Relaxed structures from a DFT study of As on Au's site at the top of the slip by 1/6[11-2] on (111) in Au (Fm-3m)

They can include metastable forms and reference structures, such as a clean host or a free molecule. Learned potentials proposed many of the starting structures, and made any amorphous part.

A guest at one site (AsAu107), relaxed in r2SCAN with the slip held:
108
Lattice="8.7494 -5.0515 0 0 10.1029 0 0.802 0.4631 21.5242" pbc="T T T"
Au 5.834 -1.685 1.134
Au 8.749 -1.684 1.136
Au 1.459 0.842 1.131
Au 4.374 0.843 1.134
Au 7.29 0.842 1.138
Au 2.916 3.366 1.134
Au 5.833 3.368 1.138
Au 8.751 3.368 1.135
Au 1.457 5.895 1.134
Au 4.374 5.892 1.138
Au 7.293 5.895 1.135
Au 2.916 8.419 1.136
Au 8.752 -3.367 3.514
Au 4.38 -0.847 3.51
Au 7.292 -0.84 3.516
Au 2.914 1.682 3.511
Au 5.829 1.682 3.516
Au 8.75 1.686 3.516
Au 1.456 4.217 3.51
Au 4.371 4.207 3.516
Au 7.29 4.209 3.513
Au 2.919 6.735 3.516
Au 5.835 6.734 3.516
Au 1.46 9.263 3.514
Au 7.305 -2.528 5.899
Au 2.917 0.008 5.902
Au 5.835 -0.011 5.896
Au 8.754 0.008 5.895
Au 1.466 2.523 5.902
Au 4.361 2.518 5.898
Au 7.278 2.521 5.89
Au 5.822 5.042 5.89
Au 2.907 5.059 5.896
Au 8.754 5.054 5.892
Au 1.463 7.59 5.899
Au 4.384 7.577 5.895
Au 5.873 -1.661 8.291
Au 8.782 -1.66 8.281
Au 4.39 0.848 8.282
Au 7.328 0.856 8.289
Au 2.929 3.378 8.282
Au 5.817 3.358 8.291
Au 8.731 3.353 8.293
Au 1.498 5.917 8.291
Au 4.405 5.918 8.289
Au 7.269 5.885 8.293
Au 2.954 8.436 8.281
As 1.27 0.733 8.441
Au 6.634 -2.903 10.748
Au 5.176 -0.377 10.743
Au 8.092 -0.383 10.75
Au 6.637 2.14 10.746
Au 2.262 4.671 10.743
Au 5.172 4.678 10.746
Au 0.803 7.197 10.748
Au 3.714 7.2 10.75
Au 2.266 -0.376 10.75
Au 0.808 2.15 10.75
Au 3.742 2.16 10.75
Au 8.066 4.657 10.798
Au 5.179 -2.058 13.138
Au 8.095 -2.063 13.139
Au 3.718 0.462 13.137
Au 6.637 0.463 13.139
Au 2.259 2.989 13.137
Au 5.177 2.989 13.144
Au 0.808 5.514 13.138
Au 3.719 5.516 13.139
Au 2.261 8.042 13.139
Au 0.8 0.462 13.151
Au 8.092 2.979 13.151
Au 6.626 5.518 13.151
Au 8.093 -3.745 15.524
Au 3.719 -1.22 15.521
Au 6.634 -1.221 15.518
Au 2.262 1.306 15.52
Au 5.178 1.304 15.521
Au 8.093 1.303 15.52
Au 0.803 3.831 15.521
Au 3.718 3.832 15.521
Au 6.633 3.829 15.526
Au 2.26 6.356 15.518
Au 5.175 6.357 15.52
Au 0.803 8.881 15.524
Au 6.634 -2.905 17.903
Au 2.261 -0.381 17.9
Au 5.179 -0.379 17.9
Au 8.091 -0.376 17.897
Au 0.8 2.149 17.9
Au 3.717 2.146 17.899
Au 6.637 2.145 17.902
Au 2.262 4.674 17.9
Au 5.176 4.675 17.902
Au 8.092 4.672 17.901
Au 0.801 7.197 17.903
Au 3.72 7.195 17.897
Au 5.176 -2.064 20.28
Au 8.094 -2.061 20.28
Au 0.8 0.462 20.278
Au 3.72 0.463 20.277
Au 6.638 0.463 20.284
Au 2.261 2.99 20.277
Au 5.177 2.989 20.279
Au 8.091 2.987 20.283
Au 0.8 5.515 20.28
Au 3.72 5.518 20.284
Au 6.632 5.513 20.283
Au 2.262 8.04 20.28

A guest at one site (AsAu107), relaxed in r2SCAN with the slip held:
108
Lattice="8.7494 -5.0515 0 0 10.1029 0 0.802 0.4631 21.5242" pbc="T T T"
Au 5.834 -1.682 1.138
Au 8.75 -1.686 1.136
Au 1.455 0.84 1.13
Au 4.374 0.843 1.126
Au 7.296 0.839 1.131
Au 2.917 3.366 1.126
Au 5.832 3.367 1.122
Au 8.749 3.365 1.137
Au 1.461 5.893 1.138
Au 4.375 5.899 1.131
Au 7.289 5.894 1.137
Au 2.915 8.421 1.136
Au 8.747 -3.372 3.517
Au 4.374 -0.835 3.516
Au 7.297 -0.842 3.517
Au 2.917 1.684 3.514
Au 5.833 1.683 3.504
Au 8.753 1.678 3.519
Au 1.464 4.205 3.516
Au 4.374 4.21 3.504
Au 7.285 4.206 3.511
Au 2.919 6.74 3.517
Au 5.83 6.741 3.519
Au 1.453 9.261 3.517
Au 7.286 -2.528 5.9
Au 2.913 -0.001 5.9
Au 5.831 0 5.901
Au 8.747 -0.004 5.903
Au 1.456 2.523 5.9
Au 7.291 2.522 5.902
Au 2.915 5.05 5.901
Au 8.746 5.05 5.897
Au 5.829 5.053 5.902
Au 1.454 7.574 5.9
Au 4.37 7.577 5.903
As 4.408 2.545 5.962
Au 5.831 -1.686 8.294
Au 8.744 -1.676 8.294
Au 1.457 0.841 8.294
Au 4.37 0.834 8.311
Au 7.289 0.845 8.304
Au 2.908 3.368 8.311
Au 5.839 3.371 8.318
Au 8.758 3.371 8.29
Au 1.456 5.892 8.294
Au 4.376 5.89 8.304
Au 7.298 5.899 8.29
Au 2.92 8.411 8.294
Au 6.639 -2.905 10.746
Au 2.262 -0.379 10.745
Au 0.803 2.148 10.745
Au 8.092 4.672 10.742
Au 0.803 7.202 10.746
Au 5.178 -0.384 10.755
Au 8.094 -0.376 10.754
Au 3.716 2.145 10.765
Au 6.633 2.145 10.765
Au 2.257 4.677 10.755
Au 5.174 4.672 10.765
Au 3.721 7.198 10.754
Au 5.179 -2.066 13.139
Au 8.094 -2.063 13.135
Au 0.801 0.462 13.131
Au 3.716 0.461 13.142
Au 6.635 0.462 13.145
Au 2.257 2.988 13.142
Au 5.175 2.988 13.15
Au 8.096 2.991 13.14
Au 0.801 5.518 13.139
Au 3.718 5.515 13.145
Au 6.638 5.515 13.14
Au 2.26 8.041 13.135
Au 8.095 -3.744 15.517
Au 3.718 -1.224 15.519
Au 6.639 -1.225 15.519
Au 2.258 1.304 15.517
Au 5.176 1.301 15.523
Au 8.095 1.305 15.52
Au 0.799 3.832 15.519
Au 3.715 3.832 15.523
Au 6.635 3.831 15.52
Au 2.258 6.362 15.519
Au 5.178 6.358 15.52
Au 0.805 8.883 15.517
Au 6.637 -2.901 17.9
Au 2.258 -0.381 17.9
Au 5.177 -0.38 17.899
Au 8.095 -0.381 17.901
Au 0.799 2.146 17.9
Au 3.715 2.145 17.897
Au 6.636 2.146 17.896
Au 2.26 4.673 17.899
Au 5.176 4.675 17.896
Au 8.093 4.673 17.896
Au 0.806 7.199 17.9
Au 3.718 7.201 17.901
Au 5.177 -2.061 20.281
Au 8.092 -2.063 20.283
Au 0.799 0.461 20.28
Au 3.718 0.462 20.276
Au 6.636 0.462 20.277
Au 2.259 2.989 20.276
Au 5.177 2.989 20.27
Au 8.095 2.989 20.276
Au 0.804 5.513 20.281
Au 3.719 5.516 20.277
Au 6.636 5.516 20.276
Au 2.259 8.04 20.283

A guest at one site (AsAu107), relaxed in r2SCAN with the slip held:
108
Lattice="8.7494 -5.0515 0 0 10.1029 0 0.802 0.4631 21.5242" pbc="T T T"
Au 5.837 -1.685 1.134
Au 8.751 -1.685 1.132
Au 1.454 0.84 1.125
Au 4.378 0.84 1.126
Au 7.295 0.838 1.136
Au 2.916 3.372 1.126
Au 5.831 3.367 1.131
Au 8.745 3.366 1.134
Au 1.46 5.898 1.134
Au 4.373 5.898 1.136
Au 7.288 5.891 1.134
Au 2.917 8.421 1.132
Au 8.746 -3.368 3.52
Au 4.377 -0.845 3.521
Au 7.291 -0.842 3.521
As 2.916 1.684 3.523
Au 5.837 1.684 3.522
Au 8.749 1.685 3.521
Au 1.456 4.213 3.521
Au 4.377 4.213 3.522
Au 7.291 4.21 3.521
Au 2.917 6.735 3.521
Au 5.833 6.735 3.521
Au 1.456 9.258 3.52
Au 7.288 -2.523 5.906
Au 2.917 -0.004 5.917
Au 5.832 0.001 5.91
Au 8.745 0.001 5.907
Au 1.455 2.528 5.917
Au 4.379 2.528 5.917
Au 7.294 2.528 5.908
Au 2.916 5.05 5.91
Au 5.837 5.053 5.908
Au 8.751 5.052 5.912
Au 1.459 7.573 5.906
Au 4.373 7.573 5.907
Au 5.833 -1.685 8.298
Au 8.747 -1.682 8.3
Au 1.458 0.842 8.306
Au 4.375 0.841 8.306
Au 7.292 0.842 8.3
Au 2.916 3.368 8.306
Au 5.836 3.369 8.303
Au 8.75 3.367 8.298
Au 1.457 5.894 8.298
Au 4.375 5.894 8.3
Au 7.291 5.895 8.298
Au 2.917 8.416 8.3
Au 6.635 -2.905 10.749
Au 8.093 -0.378 10.75
Au 0.802 7.198 10.749
Au 3.719 7.198 10.75
Au 2.259 -0.379 10.752
Au 5.178 -0.379 10.753
Au 0.801 2.146 10.752
Au 3.718 2.147 10.754
Au 6.636 2.147 10.752
Au 2.261 4.674 10.753
Au 5.177 4.674 10.752
Au 8.092 4.672 10.75
Au 5.179 -2.066 13.137
Au 8.091 -2.062 13.138
Au 0.802 0.463 13.138
Au 3.719 0.461 13.14
Au 6.636 0.463 13.138
Au 2.258 2.99 13.14
Au 5.176 2.989 13.138
Au 8.095 2.988 13.138
Au 0.801 5.518 13.137
Au 3.719 5.516 13.138
Au 6.635 5.517 13.138
Au 2.26 8.038 13.138
Au 8.09 -3.747 15.518
Au 3.719 -1.222 15.518
Au 6.636 -1.223 15.519
Au 2.259 1.304 15.517
Au 5.178 1.304 15.516
Au 8.096 1.305 15.518
Au 0.801 3.831 15.518
Au 3.719 3.832 15.516
Au 6.635 3.831 15.516
Au 2.259 6.359 15.519
Au 5.178 6.359 15.518
Au 0.801 8.88 15.518
Au 6.634 -2.905 17.898
Au 2.261 -0.38 17.895
Au 5.177 -0.379 17.895
Au 8.093 -0.379 17.898
Au 0.802 2.148 17.895
Au 3.719 2.147 17.893
Au 6.636 2.148 17.895
Au 2.26 4.673 17.895
Au 5.178 4.673 17.895
Au 8.092 4.672 17.897
Au 0.801 7.198 17.898
Au 3.718 7.198 17.898
Au 5.178 -2.063 20.277
Au 8.093 -2.063 20.276
Au 0.8 0.462 20.272
Au 3.719 0.463 20.27
Au 6.637 0.461 20.274
Au 2.26 2.989 20.27
Au 5.177 2.989 20.269
Au 8.093 2.988 20.278
Au 0.802 5.516 20.277
Au 3.718 5.517 20.274
Au 6.634 5.515 20.278
Au 2.259 8.04 20.276

A guest at one site (AsAu107), relaxed in r2SCAN with the slip held:
108
Lattice="8.7494 -5.0515 0 0 10.1029 0 0.802 0.4631 21.5242" pbc="T T T"
Au 5.833 -1.684 1.139
Au 8.748 -1.681 1.139
As 1.459 0.842 1.14
Au 4.379 0.842 1.141
Au 7.291 0.842 1.14
Au 2.918 3.371 1.141
Au 5.833 3.368 1.14
Au 8.747 3.364 1.139
Au 1.458 5.893 1.139
Au 4.375 5.893 1.14
Au 7.287 5.893 1.139
Au 2.918 8.416 1.139
Au 8.746 -3.365 3.535
Au 4.373 -0.841 3.528
Au 7.287 -0.841 3.526
Au 2.921 1.686 3.535
Au 5.836 1.687 3.526
Au 8.75 1.679 3.524
Au 1.458 4.208 3.528
Au 4.379 4.211 3.526
Au 7.293 4.21 3.53
Au 2.915 6.731 3.526
Au 5.83 6.738 3.524
Au 1.459 9.257 3.535
Au 7.289 -2.524 5.91
Au 2.917 0 5.915
Au 5.833 0.001 5.909
Au 8.748 0.001 5.907
Au 1.458 2.526 5.915
Au 4.377 2.527 5.913
Au 7.291 2.525 5.908
Au 2.918 5.051 5.909
Au 5.832 5.052 5.908
Au 8.75 5.052 5.916
Au 1.459 7.574 5.91
Au 4.374 7.576 5.907
Au 5.833 -1.684 8.294
Au 8.749 -1.682 8.299
Au 1.457 0.841 8.301
Au 4.374 0.84 8.298
Au 7.293 0.843 8.296
Au 2.915 3.368 8.298
Au 5.834 3.368 8.298
Au 8.748 3.367 8.297
Au 1.459 5.894 8.294
Au 4.376 5.894 8.296
Au 7.29 5.892 8.297
Au 2.918 8.418 8.299
Au 6.632 -2.904 10.747
Au 5.177 -0.379 10.747
Au 8.092 -0.375 10.748
Au 3.719 2.147 10.747
Au 6.637 2.146 10.748
Au 2.261 4.673 10.747
Au 5.177 4.675 10.748
Au 8.093 4.673 10.749
Au 0.801 7.196 10.747
Au 3.721 7.195 10.748
Au 2.261 -0.381 10.751
Au 0.8 2.148 10.751
Au 5.178 -2.065 13.136
Au 8.092 -2.062 13.136
Au 0.8 0.462 13.135
Au 3.72 0.463 13.134
Au 6.638 0.463 13.137
Au 2.261 2.99 13.134
Au 5.177 2.989 13.134
Au 8.092 2.986 13.136
Au 0.801 5.517 13.136
Au 3.72 5.517 13.137
Au 6.632 5.514 13.136
Au 2.26 8.039 13.136
Au 8.093 -3.746 15.513
Au 3.719 -1.221 15.513
Au 6.635 -1.221 15.517
Au 2.261 1.305 15.511
Au 5.178 1.306 15.514
Au 8.092 1.304 15.517
Au 0.802 3.831 15.513
Au 3.72 3.831 15.514
Au 6.634 3.83 15.516
Au 2.26 6.357 15.517
Au 5.176 6.356 15.517
Au 0.803 8.881 15.513
Au 6.634 -2.905 17.894
Au 2.26 -0.379 17.888
Au 5.179 -0.38 17.892
Au 8.093 -0.378 17.896
Au 0.802 2.147 17.888
Au 3.718 2.147 17.887
Au 6.635 2.146 17.896
Au 2.26 4.676 17.892
Au 5.176 4.673 17.896
Au 8.091 4.671 17.891
Au 0.801 7.198 17.894
Au 3.72 7.198 17.896
Au 5.181 -2.063 20.277
Au 8.095 -2.064 20.275
Au 0.798 0.461 20.269
Au 3.722 0.461 20.268
Au 6.638 0.46 20.279
Au 2.26 2.993 20.268
Au 5.175 2.988 20.274
Au 8.089 2.987 20.277
Au 0.804 5.519 20.277
Au 3.717 5.519 20.279
Au 6.631 5.511 20.277
Au 2.26 8.042 20.275

A guest at one site (AsAu107), relaxed in r2SCAN with the slip held:
108
Lattice="8.7494 -5.0515 0 0 10.1029 0 0.802 0.4631 21.5242" pbc="T T T"
Au 5.829 -1.683 1.144
Au 8.749 -1.686 1.147
Au 4.378 0.845 1.145
Au 7.292 0.837 1.143
Au 2.921 3.369 1.145
Au 5.835 3.369 1.148
Au 1.457 5.889 1.144
Au 4.371 5.897 1.143
Au 2.915 8.42 1.147
Au 1.462 0.844 1.153
Au 8.75 3.363 1.154
Au 7.288 5.896 1.154
Au 8.749 -3.367 3.533
Au 4.375 -0.841 3.528
Au 7.29 -0.842 3.525
Au 2.919 1.685 3.531
Au 5.834 1.683 3.526
Au 8.75 1.681 3.529
Au 1.459 4.21 3.528
Au 4.374 4.211 3.526
Au 7.291 4.21 3.534
Au 2.916 6.734 3.525
Au 5.83 6.737 3.529
Au 1.458 9.261 3.533
Au 7.291 -2.525 5.908
Au 2.917 -0.001 5.909
Au 5.834 0.001 5.905
Au 8.75 0 5.905
Au 1.458 2.527 5.909
Au 4.376 2.526 5.906
Au 7.289 2.525 5.908
Au 2.918 5.052 5.905
Au 5.832 5.05 5.908
Au 8.749 5.051 5.91
Au 1.458 7.577 5.908
Au 4.375 7.577 5.905
Au 5.832 -1.683 8.294
Au 8.749 -1.682 8.293
Au 1.46 0.843 8.294
Au 4.378 0.842 8.295
Au 7.289 0.839 8.293
Au 2.918 3.371 8.295
Au 5.833 3.367 8.295
Au 8.749 3.367 8.296
Au 1.459 5.892 8.294
Au 4.371 5.893 8.293
Au 7.29 5.893 8.296
Au 2.918 8.418 8.293
Au 6.634 -2.903 10.747
Au 2.261 -0.379 10.744
Au 5.18 -0.378 10.747
Au 8.093 -0.378 10.746
Au 0.802 2.148 10.744
Au 3.719 2.147 10.745
Au 6.633 2.144 10.745
Au 2.262 4.676 10.747
Au 5.173 4.673 10.745
Au 8.091 4.672 10.746
Au 0.802 7.197 10.747
Au 3.719 7.197 10.746
Au 5.177 -2.063 13.135
Au 8.093 -2.062 13.132
Au 0.803 0.463 13.129
Au 3.72 0.464 13.132
Au 6.634 0.462 13.135
Au 2.262 2.989 13.132
Au 5.176 2.988 13.134
Au 8.094 2.988 13.131
Au 0.802 5.515 13.135
Au 3.717 5.514 13.135
Au 6.634 5.515 13.131
Au 2.261 8.04 13.132
Au 8.093 -3.746 15.507
Au 3.721 -1.222 15.511
Au 6.635 -1.22 15.515
Au 2.26 1.305 15.506
Au 5.177 1.304 15.514
Au 8.092 1.305 15.512
Au 0.802 3.834 15.511
Au 3.718 3.832 15.514
Au 6.633 3.829 15.509
Au 2.261 6.356 15.515
Au 5.176 6.356 15.512
Au 0.802 8.882 15.507
Au 6.636 -2.905 17.893
Au 2.264 -0.381 17.886
Au 5.18 -0.382 17.897
Au 8.095 -0.375 17.895
Au 3.717 2.146 17.892
Au 6.631 2.145 17.895
Au 0.802 2.151 17.886
Au 2.259 4.677 17.897
Au 5.173 4.67 17.895
Au 8.089 4.67 17.887
Au 0.802 7.2 17.893
Au 3.723 7.198 17.895
Au 5.177 -2.063 20.282
Au 8.091 -2.059 20.282
As 0.802 0.463 20.282
Au 3.723 0.463 20.283
Au 6.635 0.464 20.282
Au 2.263 2.992 20.283
Au 5.177 2.989 20.282
Au 8.091 2.985 20.281
Au 0.802 5.515 20.282
Au 3.719 5.514 20.282
Au 6.631 5.514 20.281
Au 2.262 8.037 20.282
